Relaxed structures from a DFT study of Al on Hf's site next to N on O's site in HfO2 (Pca21)

They can include metastable forms and reference structures, such as a clean host or a free molecule. Learned potentials proposed many of the starting structures, and made any amorphous part.

A periodic cell (AlHf47NO95, charge +3, net moment 1 μB), relaxed in HSE06:
144
Lattice="-5.245 -10.0681 5.0615 -5.245 5.0341 -10.1229 5.245 -5.0341 -10.1229" pbc="T T T"
Hf -0.162 -1.173 -17.73
O -1.428 0.217 -16.451
O -1.403 -4.838 -16.443
O -0.692 -2.156 -15.923
Hf -2.446 -6.195 -15.174
Hf 0.131 -3.845 -15.173
Hf -2.425 -1.202 -15.189
O -3.85 -5.232 -13.922
O -1.23 -4.848 -13.905
O -3.908 -0.264 -13.948
O -1.238 0.187 -13.922
O -1.913 -7.217 -13.368
O 0.693 -2.848 -13.36
O -1.914 -2.175 -13.369
O -4.553 -7.901 -13.349
O -4.556 -2.912 -13.318
Hf -2.793 -3.874 -12.651
Hf -2.744 1.127 -12.666
Hf -2.794 -8.9 -12.643
Hf -5.427 -6.208 -12.643
Hf -0.195 -6.217 -12.621
Hf 2.427 -3.8 -12.614
Hf -0.167 -1.171 -12.646
O -4.038 -10.268 -11.391
O -1.41 -9.915 -11.389
O -4.021 -5.242 -11.375
O 1.202 -5.214 -11.377
O -1.41 -4.84 -11.369
O 3.827 -4.847 -11.391
O -4.016 -0.171 -11.399
O -1.409 0.201 -11.392
O -3.381 2.223 -10.986
O -3.355 -7.9 -10.836
O -6.051 -7.218 -10.847
O -0.723 -7.224 -10.836
O -3.312 -2.855 -10.836
O 1.913 -2.862 -10.801
O -5.941 -2.156 -10.778
O -0.685 -2.136 -10.804
Hf -2.467 -11.254 -10.119
Hf -5.081 -8.89 -10.127
Hf 0.171 -8.918 -10.136
Hf -2.465 -6.215 -10.113
Hf 2.777 -6.236 -10.137
Hf 0.151 -3.857 -10.113
Hf -5.024 -3.843 -10.105
Hf -2.452 -1.179 -10.104
Hf -5.074 1.174 -10.123
Hf -7.598 -6.056 -10.044
O -3.863 -10.264 -8.877
O -1.223 -9.885 -8.874
O 1.396 -5.235 -8.877
O -1.214 -4.855 -8.855
O 4 -4.842 -8.865
O -6.457 0.193 -8.861
O -1.21 0.233 -8.87
O -3.832 -5.224 -8.842
O -6.444 -4.813 -8.833
O -3.818 -0.176 -8.847
O -1.933 -12.205 -8.289
O -4.539 -7.899 -8.314
O 0.715 -7.909 -8.324
O -7.138 -7.204 -8.299
O -1.907 -7.212 -8.283
O 3.34 -7.211 -8.333
O -4.496 -2.847 -8.299
O -7.169 -2.153 -8.284
O -1.847 -2.176 -8.29
O -4.502 2.176 -8.331
O 0.707 -2.881 -8.23
Hf 2.456 -3.924 -7.651
Hf -0.101 -1.096 -7.746
Hf -0.162 -11.218 -7.588
Hf -2.796 -8.918 -7.618
Hf 2.46 -8.904 -7.589
Hf -5.4 -6.211 -7.566
Hf -0.168 -6.236 -7.648
Hf -2.764 -3.86 -7.582
Hf -5.417 -1.173 -7.591
Hf -2.79 1.167 -7.559
Hf -8.047 -3.816 -7.542
O 1.251 -5.25 -6.357
O -4.011 -10.255 -6.341
O 1.224 -10.254 -6.326
O -1.379 -9.824 -6.325
O -9.302 -5.183 -6.308
O -4.024 -5.201 -6.31
O -1.382 -4.865 -6.314
O -6.666 -4.848 -6.32
O -4.06 -0.176 -6.304
O -1.365 -0.152 -6.293
O -0.714 -12.225 -5.782
O -3.307 -7.905 -5.799
O 1.932 -7.916 -5.765
O -5.947 -7.193 -5.773
O -3.206 -2.852 -5.777
O -8.581 -2.846 -5.76
O -5.927 -2.172 -5.782
O -3.315 2.126 -5.759
O -0.601 -7.052 -5.643
O 1.738 -2.764 -5.519
Hf -2.425 -11.23 -5.071
Hf -5.062 -8.866 -5.091
Hf -7.714 -6.209 -5.069
Al 0.019 -4.838 -5.098
Hf 0.168 -13.896 -5.029
Hf 0.184 -8.889 -5.039
Hf -2.518 -6.233 -5.03
Hf -5.075 -3.853 -5.047
Hf -2.618 -1.133 -4.943
N 0.643 -3.015 -4.834
O -3.847 -10.252 -3.825
O -1.229 -9.896 -3.791
O -9.089 -5.218 -3.796
O -3.838 -5.21 -3.783
O -1.201 -4.93 -3.791
O -6.451 -4.844 -3.799
O -3.887 -0.147 -3.756
O -1.262 0.226 -3.786
O 0.792 -2.743 -3.529
O -4.526 -7.901 -3.274
O -7.175 -7.224 -3.276
O -4.479 -2.807 -3.298
O -1.833 -2.191 -3.317
O -1.948 -12.248 -3.228
O -1.938 -7.228 -3.213
Hf -2.789 -8.895 -2.52
Hf -0.18 -6.267 -2.465
Hf -5.43 -6.226 -2.537
Hf -2.763 -3.866 -2.542
Hf -0.216 -1.069 -2.493
O -4.02 -10.324 -1.263
O -1.361 -9.825 -1.253
O -4.033 -5.248 -1.272
O -1.408 -4.85 -1.263
O -5.998 -7.305 -0.779
O -3.339 -2.867 -0.762
O -0.721 -2.189 -0.779
O -3.327 -7.933 -0.701
Hf -5.062 -8.906 0.02
Hf -2.462 -6.211 0.013
O -3.847 -10.231 1.295
O -3.841 -5.222 1.262
O -4.555 -7.883 1.801

A periodic cell (AlHf47NO95, charge +1, net moment 1 μB), relaxed in HSE06:
144
Lattice="-5.245 -10.0681 5.0615 -5.245 5.0341 -10.1229 5.245 -5.0341 -10.1229" pbc="T T T"
Hf -0.17 -1.18 -17.717
O -1.424 -4.835 -16.446
O -1.45 0.208 -16.445
O -0.71 -2.148 -15.911
Hf -2.454 -6.204 -15.183
Hf 0.129 -3.826 -15.171
Hf -2.467 -1.17 -15.178
O -3.837 -5.236 -13.916
O -1.226 -4.852 -13.915
O -3.818 -0.212 -13.864
O -1.222 0.194 -13.908
O -4.547 -7.9 -13.371
O -1.912 -7.225 -13.388
O -4.541 -2.881 -13.358
O 0.704 -2.848 -13.371
O -1.914 -2.186 -13.387
Hf -5.427 -6.217 -12.65
Hf -2.796 -3.868 -12.65
Hf -2.803 -8.891 -12.639
Hf -0.197 -6.218 -12.636
Hf 2.461 -3.834 -12.626
Hf -0.177 -1.171 -12.645
Hf -2.774 1.196 -12.615
O -4.051 -10.261 -11.381
O -1.424 -9.904 -11.385
O -4.043 -5.231 -11.38
O 1.208 -5.236 -11.374
O -1.421 -4.859 -11.391
O 3.833 -4.87 -11.389
O -1.406 0.181 -11.364
O -4.021 -0.192 -11.348
O -3.37 -7.885 -10.853
O -6.068 -7.238 -10.859
O -0.731 -7.235 -10.872
O 1.923 -2.865 -10.864
O -3.316 -2.86 -10.834
O -5.947 -2.162 -10.813
O -0.709 -2.177 -10.846
O -3.336 2.19 -10.843
Hf -2.466 -11.245 -10.115
Hf -5.091 -8.892 -10.112
Hf 0.168 -8.887 -10.106
Hf -2.453 -6.218 -10.105
Hf 2.788 -6.226 -10.127
Hf 0.161 -3.869 -10.139
Hf -5.045 -3.84 -10.113
Hf -2.439 -1.179 -10.088
Hf -5.064 1.17 -10.104
O -3.842 -10.248 -8.861
O -1.214 -9.896 -8.865
O -3.84 -5.228 -8.852
O -1.197 -4.853 -8.875
O -6.463 -4.82 -8.854
O 4.016 -4.847 -8.856
O -6.455 0.19 -8.863
O 1.412 -5.245 -8.826
O -3.813 -0.187 -8.819
O -1.2 0.215 -8.839
O 0.763 -2.846 -8.415
O -1.91 -12.242 -8.322
O -4.547 -7.886 -8.323
O 0.706 -7.884 -8.316
O -7.168 -7.191 -8.336
O -1.9 -7.226 -8.334
O 3.344 -7.215 -8.323
O -4.523 -2.844 -8.312
O -7.171 -2.159 -8.291
O -1.839 -2.189 -8.279
O -4.515 2.166 -8.293
Hf -0.078 -1.16 -7.669
Hf -0.17 -11.235 -7.586
Hf -2.791 -8.888 -7.594
Hf 2.438 -8.884 -7.59
Hf -5.414 -6.201 -7.577
Hf -2.771 -3.874 -7.594
Hf 2.436 -3.901 -7.631
Hf -8.05 -3.839 -7.562
Hf -5.42 -1.17 -7.589
Hf -2.773 1.16 -7.554
Hf -0.177 -6.176 -7.524
O -1.523 -4.965 -6.402
O -4.033 -10.256 -6.325
O 1.21 -10.254 -6.323
O -1.413 -9.888 -6.328
O -9.289 -5.222 -6.32
O -4.082 -5.187 -6.316
O -6.674 -4.843 -6.323
O -4.073 -0.169 -6.293
O -1.404 -0.071 -6.294
O 1.17 -5.127 -6.212
N 0.287 -2.617 -5.877
O 1.682 -2.647 -5.891
O -0.713 -12.251 -5.793
O -3.34 -7.883 -5.807
O 1.905 -7.879 -5.792
O -5.969 -7.212 -5.801
O -0.708 -7.235 -5.765
O -8.582 -2.858 -5.776
O -3.211 -2.844 -5.785
O -5.93 -2.168 -5.783
O -3.316 2.14 -5.756
Hf 0.16 -13.931 -5.057
Hf -2.449 -11.253 -5.062
Hf -5.072 -8.878 -5.073
Hf 0.166 -8.905 -5.051
Hf -2.452 -6.205 -5.066
Hf -5.069 -3.85 -5.051
Hf -7.7 -6.201 -5.049
Hf -2.601 -1.122 -4.961
Al 0.288 -4.137 -4.696
O -1.133 -4.868 -3.856
O -3.829 -10.243 -3.801
O -1.22 -9.89 -3.791
O -9.083 -5.219 -3.789
O -3.807 -5.197 -3.791
O -6.436 -4.846 -3.797
O -3.876 -0.153 -3.76
O -1.23 0.174 -3.79
O -1.917 -12.261 -3.262
O -4.52 -7.875 -3.276
O -7.163 -7.215 -3.252
O 0.72 -2.924 -3.265
O -4.49 -2.813 -3.292
O -1.867 -2.199 -3.321
O -1.908 -7.186 -3.224
Hf -2.79 -8.86 -2.523
Hf -5.416 -6.211 -2.526
Hf -0.161 -6.234 -2.495
Hf -2.769 -3.863 -2.54
Hf -0.153 -1.216 -2.53
O -4.03 -10.2 -1.271
O -1.388 -9.843 -1.26
O -4.042 -5.221 -1.262
O -1.409 -4.852 -1.284
O -5.988 -7.278 -0.77
O -3.332 -2.863 -0.75
O -3.332 -7.885 -0.704
O -0.713 -2.195 -0.735
Hf -2.406 -11.123 0.037
Hf -5.083 -8.896 0.026
Hf -2.456 -6.199 0.008
O -3.849 -10.26 1.279
O -3.838 -5.22 1.269
O -4.548 -7.896 1.805

A periodic cell (AlHf47NO95, charge -1, net moment 1 μB), relaxed in HSE06:
144
Lattice="-5.245 -10.0681 5.0615 -5.245 5.0341 -10.1229 5.245 -5.0341 -10.1229" pbc="T T T"
Hf -0.162 -1.121 -17.772
O -1.394 0.197 -16.492
O -1.42 -4.847 -16.444
O -0.707 -2.162 -15.922
Hf -2.463 -6.218 -15.168
Hf 0.156 -3.845 -15.187
Hf -2.444 -1.172 -15.2
Al -4.884 -8.84 -14.972
O -3.834 -5.219 -13.909
O -1.214 -4.838 -13.911
O -3.835 -0.195 -13.92
O -1.216 0.188 -13.943
O -1.919 -7.192 -13.353
O -4.548 -2.866 -13.368
O 0.685 -2.855 -13.386
O -1.928 -2.167 -13.382
O -4.535 -7.897 -13.342
Hf 2.439 -3.88 -12.662
Hf -0.174 -1.168 -12.66
Hf -2.81 1.181 -12.659
Hf -2.78 -8.881 -12.638
Hf -5.41 -6.225 -12.637
Hf -0.176 -6.205 -12.645
Hf -2.797 -3.855 -12.645
O 3.662 -5.018 -11.528
O -4.024 -10.261 -11.39
O -1.404 -9.883 -11.377
O -4.04 -5.222 -11.375
O 1.134 -5.196 -11.38
O -1.44 -4.846 -11.377
O -4.036 -0.183 -11.388
O -1.417 0.19 -11.403
O -0.707 -2.168 -10.856
O -3.336 2.19 -10.858
O -3.324 -7.899 -10.825
O -5.94 -7.196 -10.809
O -0.716 -7.213 -10.834
O -3.337 -2.855 -10.843
O 1.935 -2.87 -10.845
O -5.952 -2.172 -10.822
Hf -2.45 -11.246 -10.118
Hf -5.066 -8.893 -10.121
Hf 0.173 -8.897 -10.109
Hf -2.454 -6.211 -10.108
Hf 2.796 -6.189 -10.13
Hf -5.087 -3.867 -10.107
Hf 0.155 -3.852 -10.114
Hf -2.457 -1.169 -10.127
Hf -5.079 1.173 -10.118
O 4.123 -4.797 -8.978
O -3.834 -10.257 -8.859
O 1.424 -5.209 -8.858
O -1.207 -4.851 -8.851
O -3.833 -0.186 -8.856
O -1.219 0.192 -8.873
O -1.214 -9.888 -8.844
O -3.832 -5.219 -8.846
O -6.458 -4.85 -8.841
O -6.453 0.192 -8.848
O -1.918 -12.25 -8.307
O -4.536 -7.903 -8.3
O 0.714 -7.885 -8.309
O -7.16 -7.21 -8.304
O -1.915 -7.211 -8.299
O 3.338 -7.18 -8.299
O -4.54 -2.86 -8.305
O 0.712 -2.856 -8.32
O -7.178 -2.172 -8.274
O -1.912 -2.179 -8.331
O -4.528 2.199 -8.333
Hf -0.177 -11.294 -7.571
Hf -2.786 -8.908 -7.577
Hf 2.46 -8.878 -7.585
Hf -5.424 -6.214 -7.579
Hf -0.165 -6.206 -7.581
Hf -2.795 -3.855 -7.582
Hf 2.474 -3.852 -7.608
Hf -5.424 -1.179 -7.579
Hf -0.169 -1.17 -7.602
Hf -2.799 1.183 -7.59
Hf -8.1 -3.851 -7.515
O -1.408 0.183 -6.352
O -4.038 -10.256 -6.331
O 1.199 -10.28 -6.312
O -1.408 -9.922 -6.305
O -4.039 -5.222 -6.319
O 1.22 -5.22 -6.327
O -9.374 -5.143 -6.258
O -6.676 -4.857 -6.316
O -1.412 -4.852 -6.322
O -4.042 -0.177 -6.331
O -3.322 -7.901 -5.776
O 1.913 -7.903 -5.776
O -5.956 -7.202 -5.771
O -0.706 -7.218 -5.785
O -3.334 -2.858 -5.791
O 1.929 -2.873 -5.768
O -5.95 -2.172 -5.77
O -0.705 -2.181 -5.813
O -3.325 2.166 -5.774
N -0.663 -12.443 -5.722
O -8.575 -2.883 -5.683
Hf -5.075 -8.892 -5.066
Hf 0.167 -8.904 -5.051
Hf -7.732 -6.189 -5.052
Hf -2.449 -6.211 -5.053
Hf -2.442 -1.175 -5.062
Hf -2.431 -11.283 -5.03
Hf -5.076 -3.859 -5.049
Hf 0.176 -3.846 -5.046
O -3.843 -10.253 -3.793
O -1.202 -9.888 -3.786
O -9.067 -5.16 -3.798
O -3.826 -5.218 -3.79
O -1.204 -4.865 -3.793
O -6.45 -4.842 -3.787
O -3.841 -0.201 -3.801
O -1.205 0.192 -3.838
O -4.542 -7.896 -3.254
O -1.914 -7.219 -3.254
O -1.906 -2.205 -3.305
O -1.952 -12.192 -3.162
O -7.173 -7.191 -3.247
O -4.544 -2.863 -3.25
O 0.7 -2.858 -3.249
Hf -2.79 -8.904 -2.53
Hf -5.413 -6.21 -2.527
Hf -0.174 -6.215 -2.52
Hf -2.786 -3.848 -2.521
Hf -0.183 -1.134 -2.482
O -4.029 -10.267 -1.256
O -4.039 -5.227 -1.255
O -1.423 -4.865 -1.259
O -1.413 -9.872 -1.25
O -3.325 -7.893 -0.743
O -5.956 -7.216 -0.729
O -3.342 -2.851 -0.735
O -0.72 -2.215 -0.724
Hf -2.453 -11.239 0.019
Hf -5.067 -8.899 -0.008
Hf -2.464 -6.22 0.022
O -3.834 -10.257 1.298
O -3.821 -5.2 1.273
O -4.514 -7.872 1.751

A periodic cell (AlHf47NO95, charge +3, net moment 1 μB), relaxed in DD-r2SCAN (21.2% exact exchange):
144
Lattice="-5.2256 -10.0338 5.043 -5.2256 5.0169 -10.086 5.2256 -5.0169 -10.086" pbc="T T T"
Hf -0.159 -1.169 -17.666
O -1.39 -4.818 -16.385
O -1.414 0.219 -16.392
O -0.681 -2.143 -15.852
O -3.293 -2.88 -15.819
Hf -2.436 -6.174 -15.12
Hf 0.132 -3.836 -15.118
Hf -2.414 -1.197 -15.133
O -3.841 -5.22 -13.873
O -1.23 -4.828 -13.856
O -3.899 -0.269 -13.899
O -1.237 0.19 -13.873
O -4.54 -7.883 -13.29
O -1.91 -7.186 -13.308
O -4.544 -2.91 -13.258
O 0.686 -2.848 -13.298
O -1.912 -2.161 -13.308
Hf -2.78 -8.874 -12.598
Hf -5.404 -6.187 -12.599
Hf -0.191 -6.195 -12.576
Hf -2.78 -3.864 -12.605
Hf 2.422 -3.792 -12.568
Hf -0.164 -1.167 -12.6
Hf -2.734 1.121 -12.624
O -4.013 -10.241 -11.35
O -3.993 -0.178 -11.359
O -1.396 0.206 -11.352
O -1.395 -9.877 -11.349
O -3.998 -5.231 -11.335
O 1.208 -5.204 -11.337
O -1.396 -4.819 -11.33
O 3.823 -4.826 -11.349
O -3.364 2.209 -10.938
O -3.332 -7.883 -10.784
O -6.019 -7.19 -10.797
O -0.711 -7.192 -10.785
O -3.291 -2.855 -10.786
O -0.673 -2.121 -10.751
O 1.914 -2.861 -10.749
O -5.911 -2.144 -10.728
Hf -2.455 -11.216 -10.083
Hf -5.06 -8.864 -10.091
Hf 0.173 -8.891 -10.1
Hf -2.455 -6.194 -10.077
Hf 2.769 -6.213 -10.099
Hf -5.006 -3.834 -10.069
Hf 0.152 -3.847 -10.078
Hf -2.443 -1.174 -10.07
Hf -5.054 1.166 -10.085
Hf -7.572 -6.038 -10.012
O -3.853 -10.237 -8.845
O -1.222 -9.848 -8.843
O -3.824 -5.214 -8.811
O 1.386 -5.222 -8.844
O -6.428 -4.793 -8.803
O -1.215 -4.835 -8.825
O 3.982 -4.822 -8.834
O -3.809 -0.183 -8.816
O -6.439 0.196 -8.83
O -1.212 0.235 -8.837
O -4.527 -7.882 -8.272
O 0.707 -7.891 -8.282
O -7.117 -7.174 -8.259
O 3.324 -7.182 -8.291
O -4.486 -2.848 -8.257
O -1.847 -2.164 -8.251
O -4.489 2.159 -8.289
O -1.929 -12.159 -8.247
O -1.905 -7.182 -8.242
O 0.698 -2.88 -8.188
O -7.148 -2.14 -8.243
Hf -0.101 -1.097 -7.718
Hf -0.158 -11.181 -7.561
Hf -2.783 -8.891 -7.592
Hf 2.453 -8.877 -7.562
Hf -0.164 -6.213 -7.623
Hf -2.752 -3.851 -7.556
Hf 2.448 -3.909 -7.618
Hf -5.395 -1.168 -7.565
Hf -5.379 -6.189 -7.541
Hf -8.015 -3.808 -7.517
Hf -2.776 1.158 -7.53
O -3.987 -10.228 -6.319
O 1.228 -10.226 -6.304
O -1.364 -9.785 -6.304
O -9.258 -5.172 -6.287
O -4.002 -5.191 -6.288
O 1.252 -5.237 -6.333
O -6.632 -4.827 -6.298
O -1.371 -4.848 -6.295
O -4.037 -0.183 -6.283
O -1.352 -0.146 -6.268
O -3.286 -7.888 -5.766
O -0.702 -12.177 -5.749
O -5.917 -7.163 -5.741
O -3.189 -2.853 -5.746
O -8.54 -2.845 -5.729
O -5.898 -2.158 -5.75
O -3.293 2.109 -5.725
O -0.588 -7.018 -5.606
O 1.752 -2.776 -5.489
Hf -2.416 -11.19 -5.054
Hf -5.044 -8.841 -5.073
Hf -7.684 -6.187 -5.051
Al 0.018 -4.835 -5.082
Hf 0.168 -13.853 -5.012
Hf 0.185 -8.861 -5.021
Hf -2.511 -6.212 -5.013
Hf -5.055 -3.843 -5.031
Hf -2.605 -1.131 -4.926
N 0.644 -3.01 -4.817
O -3.837 -10.223 -3.814
O -1.229 -9.857 -3.779
O -9.06 -5.207 -3.784
O -3.83 -5.2 -3.771
O -1.2 -4.909 -3.78
O -6.433 -4.823 -3.787
O -1.261 0.226 -3.772
O -3.876 -0.155 -3.744
O 0.786 -2.744 -3.51
O -4.514 -7.884 -3.25
O -7.153 -7.194 -3.254
O -4.465 -2.807 -3.275
O -1.825 -2.182 -3.298
O -1.946 -12.199 -3.203
O -1.937 -7.197 -3.189
Hf -2.776 -8.869 -2.512
Hf -5.408 -6.204 -2.529
Hf -0.178 -6.245 -2.456
Hf -2.75 -3.859 -2.534
Hf -0.209 -1.068 -2.484
O -3.998 -10.302 -1.259
O -1.349 -9.79 -1.25
O -4.008 -5.238 -1.269
O -1.394 -4.831 -1.259
O -5.968 -7.275 -0.767
O -0.711 -2.177 -0.765
O -3.308 -7.918 -0.686
O -3.318 -2.866 -0.748
Hf -5.045 -8.882 0.018
Hf -2.453 -6.192 0.012
O -3.839 -10.206 1.288
O -3.831 -5.211 1.256
O -4.543 -7.867 1.805

A periodic cell (AlHf47NO95, charge +1, net moment 1 μB), relaxed in DD-r2SCAN (21.2% exact exchange):
144
Lattice="-5.2256 -10.0338 5.043 -5.2256 5.0169 -10.086 5.2256 -5.0169 -10.086" pbc="T T T"
Hf -0.166 -1.174 -17.65
O -1.407 -4.813 -16.384
O -1.436 0.212 -16.382
O -0.697 -2.133 -15.838
Hf -2.441 -6.182 -15.126
Hf 0.133 -3.816 -15.114
Hf -2.454 -1.165 -15.119
O -3.826 -5.224 -13.863
O -1.223 -4.831 -13.863
O -1.221 0.198 -13.856
O -3.808 -0.216 -13.812
O -4.532 -7.881 -13.308
O -1.906 -7.194 -13.325
O -4.526 -2.878 -13.296
O 0.7 -2.847 -13.307
O -1.909 -2.172 -13.324
Hf -2.787 -8.864 -12.592
Hf -5.402 -6.194 -12.603
Hf -0.191 -6.196 -12.588
Hf -2.781 -3.857 -12.601
Hf 2.457 -3.824 -12.579
Hf -0.171 -1.166 -12.597
Hf -2.759 1.188 -12.567
O -4.025 -10.232 -11.338
O -1.406 -9.864 -11.342
O -4.017 -5.22 -11.336
O 1.216 -5.225 -11.331
O -1.404 -4.838 -11.347
O 3.831 -4.849 -11.345
O -3.995 -0.197 -11.305
O -1.389 0.185 -11.321
O -3.347 -7.866 -10.8
O -6.037 -7.209 -10.808
O -0.717 -7.203 -10.819
O -3.293 -2.858 -10.781
O 1.927 -2.863 -10.811
O -0.696 -2.163 -10.793
O -5.915 -2.149 -10.759
O -3.314 2.175 -10.791
Hf -2.452 -11.205 -10.077
Hf -5.069 -8.865 -10.074
Hf 0.171 -8.859 -10.068
Hf -2.44 -6.196 -10.066
Hf 2.781 -6.202 -10.086
Hf 0.165 -3.858 -10.1
Hf -5.023 -3.83 -10.072
Hf -2.427 -1.174 -10.05
Hf -5.042 1.163 -10.065
O -3.831 -10.22 -8.827
O -1.212 -9.857 -8.83
O -3.828 -5.216 -8.817
O 1.405 -5.231 -8.791
O -6.442 -4.798 -8.819
O -1.195 -4.83 -8.84
O 3.999 -4.826 -8.822
O -3.801 -0.191 -8.786
O -6.434 0.195 -8.828
O -1.197 0.219 -8.804
O 0.757 -2.841 -8.374
O -1.905 -12.194 -8.278
O -4.532 -7.867 -8.28
O 0.702 -7.864 -8.273
O -7.143 -7.161 -8.294
O -1.894 -7.194 -8.29
O 3.329 -7.184 -8.278
O -4.508 -2.842 -8.267
O -1.835 -2.175 -8.236
O -7.147 -2.145 -8.246
O -4.5 2.152 -8.249
Hf -0.164 -11.196 -7.556
Hf -2.775 -8.86 -7.565
Hf 2.434 -8.857 -7.56
Hf -2.756 -3.863 -7.563
Hf 2.428 -3.886 -7.597
Hf -5.395 -1.164 -7.558
Hf -0.075 -1.154 -7.64
Hf -5.389 -6.178 -7.547
Hf -0.171 -6.154 -7.495
Hf -8.015 -3.829 -7.533
Hf -2.758 1.155 -7.524
O -1.506 -4.942 -6.373
O -4.006 -10.227 -6.301
O 1.218 -10.225 -6.298
O -1.396 -9.849 -6.303
O -9.241 -5.21 -6.296
O -4.055 -5.176 -6.29
O -6.637 -4.82 -6.298
O -4.046 -0.174 -6.269
O -1.386 -0.062 -6.267
O 1.171 -5.11 -6.186
O 1.677 -2.644 -5.856
O -0.699 -12.202 -5.758
O -3.317 -7.863 -5.773
O 1.908 -7.858 -5.758
O -5.937 -7.18 -5.767
N 0.275 -2.605 -5.846
O -0.696 -7.203 -5.729
O -8.54 -2.856 -5.742
O -3.192 -2.842 -5.75
O -5.898 -2.153 -5.748
O -3.292 2.125 -5.721
Hf -5.049 -8.849 -5.053
Hf 0.163 -13.887 -5.036
Hf -2.437 -11.213 -5.042
Hf 0.169 -8.877 -5.031
Hf -7.668 -6.178 -5.028
Hf -2.439 -6.182 -5.045
Hf -5.046 -3.839 -5.031
Hf -2.584 -1.119 -4.942
Al 0.288 -4.126 -4.676
O -3.816 -10.212 -3.788
O -1.218 -9.85 -3.775
O -9.052 -5.207 -3.774
O -3.796 -5.186 -3.775
O -6.416 -4.824 -3.782
O -1.132 -4.846 -3.838
O -1.227 0.178 -3.773
O -3.862 -0.16 -3.746
O -4.504 -7.855 -3.251
O -4.474 -2.812 -3.266
O -1.86 -2.186 -3.296
O -1.913 -12.211 -3.236
O -7.138 -7.183 -3.227
O -1.903 -7.154 -3.198
O 0.716 -2.92 -3.244
Hf -2.773 -8.833 -2.513
Hf -5.391 -6.188 -2.516
Hf -0.155 -6.212 -2.482
Hf -2.753 -3.854 -2.529
Hf -0.146 -1.211 -2.517
O -4.004 -10.172 -1.267
O -1.372 -9.806 -1.254
O -4.015 -5.21 -1.257
O -1.391 -4.83 -1.275
O -5.955 -7.245 -0.754
O -3.309 -7.867 -0.687
O -3.308 -2.861 -0.734
O -0.7 -2.181 -0.717
Hf -2.397 -11.086 0.036
Hf -5.061 -8.869 0.026
Hf -2.444 -6.177 0.011
O -3.838 -10.232 1.274
O -3.827 -5.208 1.266
O -4.533 -7.877 1.812
